Relaxed crystal structures

SnGeTe2 (Pm), relaxed in r2SCANh:
{"group": "Pm", "cell": {"a": 4.567, "b": 4.322, "c": 6.301, "beta": 93.97}, "sites": [["Sn", "1a", 0, 0, 0], ["Ge", "1b", 0.462, 0.5, 0.5209], ["Te", "1a", 0.0574, 0, 0.4825], ["Te", "1b", 0.5388, 0.5, 0.9644]]}
